Relaxed structures: amorphous Fe68P18B7Hf7

A learned potential made each cell by melting and quenching, and DFT then relaxed it at 0 K.

A cell of the glass, with its volume free (B7Fe66Hf7P17), relaxed in r2SCAN:
97
Lattice="10.5523 0 0 0 10.5523 0 0 0 10.5523" pbc="T T T"
Hf 1.196 1.335 0.188
Fe 2.605 9.252 0.19
Fe 8.141 4.497 0.252
Fe 1.398 5.809 0.259
P 7.948 0.027 0.405
P 3.737 0.612 0.7
Hf 10.322 8.806 0.761
Fe 6.082 1.268 0.968
Fe 5.556 7.219 1.067
B 5.668 3.429 1.204
Fe 10.256 4.096 1.236
Fe 3.717 4.754 1.439
Fe 8.131 6.951 1.524
Fe 6.982 9.131 1.646
Fe 7.721 2.811 1.945
P 9.968 2.041 1.981
Fe 2.501 7.304 2.001
Fe 6.473 5.248 2.15
Fe 3.962 2.244 2.168
P 1.894 9.609 2.239
B 8.608 4.915 2.326
Fe 10.339 6.406 2.295
P 1.605 4.986 2.401
Fe 8.483 0.384 2.742
Hf 4.512 9.75 2.722
Fe 0.466 0.49 3.037
Fe 5.305 3.62 3.424
Fe 8.742 8.459 3.371
Fe 6.228 1.154 3.488
P 2.122 1.858 3.458
Fe 4.377 6.066 3.514
Fe 6.329 7.56 3.527
B 6.932 9.691 3.539
Fe 0.723 8.476 3.722
Fe 8.235 6.127 3.937
Fe 7.573 3.856 4.032
Hf 10.331 3.939 4.032
Fe 2.828 3.951 3.994
B 8.082 1.964 4.163
Fe 1.913 6.291 4.19
B 6.241 5.492 4.312
Fe 3.505 8.189 4.527
Fe 2.249 10.328 4.535
P 10.269 6.751 4.607
P 9.884 10.028 4.609
Fe 4.11 1.622 4.77
Fe 5.988 9.203 5.217
Fe 7.762 0.216 5.26
B 4.161 10.057 5.278
Fe 1.363 2.225 5.595
Fe 6.367 2.313 5.601
Fe 4.948 4.413 5.709
Fe 8.398 7.941 5.85
P 3.508 6.459 5.993
Fe 8.738 2.646 6.086
Fe 7.366 4.907 6.091
Fe 5.914 6.828 6.091
Fe 1.817 4.91 6.191
Fe 9.568 5.612 6.302
P 3.189 3.126 6.371
P 0.847 0.324 6.532
Hf 1.299 8.062 6.508
Fe 3.011 0.335 6.809
Fe 5.487 0.377 6.757
P 0.092 3.69 6.925
Fe 4.403 8.556 6.919
Fe 9.379 10.125 6.873
B 6.931 3.269 7.355
Fe 7.105 9.069 7.596
Fe 4.873 2.678 7.745
Fe 7.693 1.349 7.776
Fe 8.036 6.626 7.903
Fe 10.236 1.741 8.077
Fe 6.152 4.975 8.145
Fe 0.435 5.834 8.145
Fe 8.67 3.992 8.248
Fe 2.095 2.47 8.266
Fe 9.783 8.186 8.338
Hf 3.31 5.264 8.457
P 2.959 9.103 8.454
Fe 5.558 7.22 8.668
Fe 0.959 10.122 8.722
Fe 3.473 0.715 9.029
P 5.781 1.048 9.06
Fe 9.247 10.402 9.238
Fe 1.437 7.647 9.415
Fe 0.118 3.852 9.469
Fe 6.711 2.983 9.615
Fe 7.853 8.435 9.923
P 7.16 6.334 10.03
Hf 5.224 9.383 10.013
Fe 9.638 6.329 10.097
Fe 4.227 2.766 10.195
Fe 8.904 2.104 10.277
P 2.189 3.697 10.32
Fe 5.416 5.028 10.404
P 3.574 7.02 10.431

A cell of the glass, with its volume free (B7Fe70Hf7P19), relaxed in r2SCAN:
103
Lattice="10.7616 0 0 0 10.7616 0 0 0 10.7616" pbc="T T T"
Fe 6.473 7.751 0.223
Fe 8.776 0.965 0.3
P 5.837 2.653 0.341
Fe 6.744 4.815 0.349
Fe 0.982 4.996 0.526
Fe 3.975 4.045 0.746
Fe 2.087 9.538 0.866
Fe 8.741 7.949 0.999
Fe 0.535 0.71 1.085
Fe 4.009 1.418 1.102
Fe 1.875 2.763 1.336
P 9.841 9.859 1.519
P 10.227 2.901 1.647
Fe 7.855 2.999 1.601
Fe 9.367 5.315 1.637
B 7.506 6.439 1.596
Fe 7.511 9.938 1.57
Fe 2.974 6.931 1.692
Hf 4.713 9.513 1.784
Fe 5.365 6.293 1.92
Fe 6.396 1.164 2.084
Hf 0.31 7.581 2.312
P 2.597 4.741 2.396
P 2.474 0.395 2.608
Fe 5.4 3.264 2.683
Fe 8.964 1.03 2.94
Fe 6.722 8.063 2.901
Fe 7.144 4.932 3.013
Fe 0.54 10.054 3.211
Fe 0.71 4.138 3.324
Fe 0.577 1.641 3.377
Fe 3.037 2.703 3.437
Fe 8.849 9.365 3.518
Fe 4.519 0.795 3.648
Fe 9.184 3.729 3.639
Fe 8.609 6.878 3.572
P 4.3 7.404 3.591
Fe 4.349 5.134 3.847
Fe 2.734 9.097 3.78
P 6.718 10.41 3.794
Fe 1.964 6.266 3.973
Fe 7.145 2.312 4.301
P 10.453 5.881 4.318
B 6.108 4.28 4.638
B 10.086 0.112 4.738
Fe 6.225 6.498 4.693
Fe 5.073 9.1 4.748
P 1.218 2.73 5.183
Fe 4.815 2.881 5.207
B 3.556 10.393 5.211
Fe 9.819 2.131 5.32
P 1.358 8.046 5.256
Fe 2.648 4.41 5.403
Fe 10.062 8.853 5.374
Fe 7.389 8.671 5.457
Fe 1.357 10.543 5.502
Fe 8.128 0.3 5.613
Fe 7.967 4.475 5.587
Fe 3.043 1.526 5.718
Fe 5.566 0.492 5.752
Fe 8.999 6.647 6.012
Fe 10.539 4.506 6.21
Hf 3.581 6.919 6.177
Fe 5.488 4.996 6.558
P 6.837 6.849 6.829
Fe 10.119 0.196 7.034
B 4.481 1.685 7.14
Fe 6.321 2.784 7.128
Fe 8.733 2.706 7.273
P 9.078 8.938 7.345
Fe 3.64 10.394 7.316
Fe 3.728 3.588 7.411
P 1.881 4.998 7.459
Hf 0.381 7.198 7.609
Hf 1.215 2.091 7.716
P 1.343 10.245 7.771
Fe 6.03 0.579 8.056
P 4.167 8.333 8.193
Hf 8.111 5.113 8.333
Fe 8.153 10.541 8.627
Fe 5.689 6.649 8.682
P 9.557 1.526 8.944
Fe 0.122 4.555 8.85
Fe 2.156 8.658 8.919
Fe 5.327 4.242 9.1
Fe 8.268 7.787 9.121
Fe 6.05 9.165 9.083
Fe 2.777 6.17 9.22
Fe 4.411 1.976 9.252
Fe 7.343 2.467 9.379
Fe 2.495 3.755 9.59
Hf 10.422 9.492 9.808
Fe 3.902 10.354 9.83
P 2.254 1.362 10.19
Fe 10.157 6.493 10.196
Fe 0.296 2.508 10.252
B 7.745 9.457 10.344
Fe 6.253 0.346 10.519
Fe 9.161 3.918 10.456
Fe 4.045 8.029 10.491
P 4.723 5.931 10.558
B 8.205 6.174 10.682
P 1.438 7.477 10.658

A cell of the glass, with its volume free (B7Fe66Hf7P17), relaxed in r2SCAN:
97
Lattice="10.5431 0 0 0 10.5431 0 0 0 10.5431" pbc="T T T"
P 8.288 7.307 0.027
P 5.679 3.81 0.084
Fe 0.878 5.161 0.245
B 1.867 3.424 0.266
Fe 10.396 0.22 0.391
Fe 3.607 9.749 0.361
B 9.635 4.476 0.887
Fe 5.786 0.254 0.95
Fe 4.901 5.632 1.186
Fe 1.106 8.83 1.242
Fe 8.369 1.184 1.315
Fe 7.492 5.491 1.342
Hf 6.195 8.195 1.308
Fe 9.688 6.453 1.598
Hf 3.72 2.385 1.725
Fe 2.646 4.922 1.69
P 1.946 0.331 1.789
Fe 9.064 8.823 1.774
Fe 6.539 3.026 1.921
P 1.403 6.774 1.921
Fe 3.589 7.556 1.853
Fe 0.781 2.704 1.983
Fe 8.839 3.484 2.39
P 5.921 1.148 2.93
Fe 10.385 10.416 2.937
Fe 0.415 4.959 3.035
B 8.772 5.386 3.087
Fe 7.371 9.96 3.082
P 4.349 4.769 3.191
Fe 2.029 8.902 3.425
Fe 5.421 6.857 3.518
Fe 6.702 4.711 3.632
Fe 10.508 7.714 3.645
P 9.764 1.882 3.72
Fe 7.969 7.123 3.738
Hf 4.474 9.713 3.673
Fe 1.786 1.302 3.8
Fe 2.568 3.564 3.982
B 9.002 9.044 4.015
Fe 7.554 2.301 4.119
Fe 5.021 2.816 4.087
Fe 2.614 6.425 4.083
B 0.55 3.25 4.173
Fe 8.658 0.266 5.01
Hf 9.015 4.26 5.235
Fe 6.855 8.709 5.2
Fe 0.484 9.76 5.22
Fe 6.22 0.713 5.279
P 2.637 0.079 5.462
Fe 1.189 4.819 5.538
Fe 4.095 4.907 5.546
P 4.653 7.638 5.548
Fe 6.256 5.99 5.651
P 0.871 7.142 5.655
Fe 2.652 8.459 5.837
Fe 3.881 1.932 5.882
Fe 6.152 3.425 6.061
P 8.235 6.653 6.135
Fe 9.305 8.528 6.13
Hf 0.742 2.064 6.189
Fe 4.864 9.714 6.563
Fe 8.012 1.993 6.763
P 9.604 0.232 7.009
P 2.694 3.59 6.951
Fe 10.231 5.953 7.247
Fe 2.556 6.097 7.308
Fe 5.585 1.274 7.526
Fe 6.055 7.537 7.52
Fe 7.749 4.985 7.593
P 5.413 5.174 7.627
Fe 7.368 9.841 7.588
Fe 0.957 7.95 7.816
Hf 3.046 0.571 8.069
P 9.376 3.415 8.067
Fe 3.446 8.395 8.175
Fe 8.488 7.511 8.307
Fe 1.026 3.852 8.514
Fe 6.448 3.252 8.553
Fe 0.488 1.09 8.675
Fe 9.814 9.479 8.748
B 1.062 5.967 8.902
Fe 8.736 1.355 9.057
Fe 5.388 9.658 9.179
Hf 3.529 4.496 9.402
B 6.74 8.093 9.387
P 6.69 0.98 9.547
Fe 9.411 5.337 9.503
P 1.55 9.458 9.536
Fe 6.65 5.85 9.624
Fe 4.703 7.275 9.822
Fe 4.619 1.674 9.878
Fe 10.522 7.541 10.045
Fe 2.38 7.132 10.144
Fe 10.306 2.837 10.326
Fe 7.92 9.708 10.273
Fe 2.11 1.525 10.364
Fe 7.984 3.464 10.431

A cell of the glass, with its volume free (B7Fe70Hf7P19), relaxed in r2SCAN:
103
Lattice="10.768 0 0 0 10.768 0 0 0 10.768" pbc="T T T"
P 5.763 7.156 0.034
P 0.956 1.92 0.12
Fe 0.627 4.127 0.162
Fe 5.385 4.782 0.298
Hf 3.477 0.829 0.495
Fe 4.439 8.897 0.728
P 6.008 10.574 0.689
Fe 8.079 0.868 0.775
Fe 5.936 2.059 0.936
Fe 9.235 7.723 1.037
Fe 7.918 3.483 1.068
Fe 7.414 6.079 1.063
Fe 2.545 5.089 1.215
Fe 1.041 0.065 1.352
P 4.002 3.308 1.388
P 2.451 7.344 1.383
Fe 10.125 1.854 1.737
P 9.915 4.088 1.932
Fe 0.561 8.566 1.969
P 9.618 10.274 2.025
Fe 0.261 6.046 2.112
Fe 1.779 2.787 2.221
Hf 4.806 6.712 2.409
Hf 7.231 8.76 2.355
Fe 6.045 3.879 2.506
Fe 2.861 9.281 2.611
Fe 5.167 0.027 2.717
P 2.618 0.759 2.947
B 6.523 1.724 3.092
Fe 8.406 2.65 3.258
P 9.603 7.509 3.295
Fe 4.464 2.132 3.436
Fe 3.467 4.421 3.468
Hf 8.205 5.377 3.525
Fe 8.125 0.288 3.568
Fe 2.158 6.467 3.586
Fe 0.089 3.497 4.043
Hf 0.411 0.135 4.171
P 5.687 5.182 4.257
Fe 5.087 9.081 4.336
Fe 0.648 8.189 4.384
Fe 3.528 0.043 4.82
Fe 2.425 2.345 4.784
Fe 6.51 3.035 4.807
P 2.824 8.466 4.799
B 7.227 9.35 4.753
Fe 10.63 5.912 4.924
Fe 6.468 7.311 4.922
Fe 6.159 0.504 4.993
P 9.362 1.655 5.157
Fe 4.09 6.481 5.187
Fe 2.027 4.783 5.441
Fe 8.793 7.768 5.483
B 4.384 1.835 5.559
Fe 8.919 3.781 5.608
Fe 4.409 3.925 5.702
Fe 8.593 10.408 5.861
Fe 6.936 5.299 6.116
Fe 0.537 2.322 6.199
P 10.715 9.185 6.234
B 9.011 5.747 6.324
Fe 1.539 7.146 6.464
Fe 4.056 8.472 6.693
Fe 6.567 8.948 6.713
B 5.623 6.888 6.846
Fe 4.603 0.119 6.874
Fe 2.106 0.483 6.901
Fe 0.096 4.486 6.91
P 7.147 3.162 7.032
Fe 2.764 3.291 7.299
Fe 3.462 5.9 7.387
Fe 5.16 2.3 7.475
Fe 10.439 0.271 7.586
Fe 7.066 0.409 7.622
Fe 9.215 2.276 7.603
Fe 7.67 6.971 7.651
Fe 8.99 9.06 7.798
Fe 10.259 6.465 7.982
Fe 8.55 4.622 8.088
B 5.448 9.67 8.241
Hf 5.549 4.875 8.367
Fe 0.618 8.738 8.466
P 2.622 7.708 8.555
P 3.308 1.436 8.665
Fe 0.914 2.615 8.665
Fe 5.097 7.674 8.689
Fe 3.453 9.827 8.847
Fe 1.658 5.265 8.854
B 10.476 4.369 8.956
P 8.753 0.521 9.221
Fe 7.11 2.448 9.345
Fe 1.314 0.232 9.422
Fe 5.426 0.636 9.384
P 9.387 7.713 9.575
Hf 7.194 9.115 9.787
Fe 3.28 3.691 9.867
Fe 9.499 2.752 10.044
P 7.457 4.642 10.025
Fe 3.6 6.396 10.189
Fe 9.493 5.511 10.42
Fe 0.714 7.006 10.5
Fe 10.208 9.761 10.471
Fe 2.13 9.051 10.668
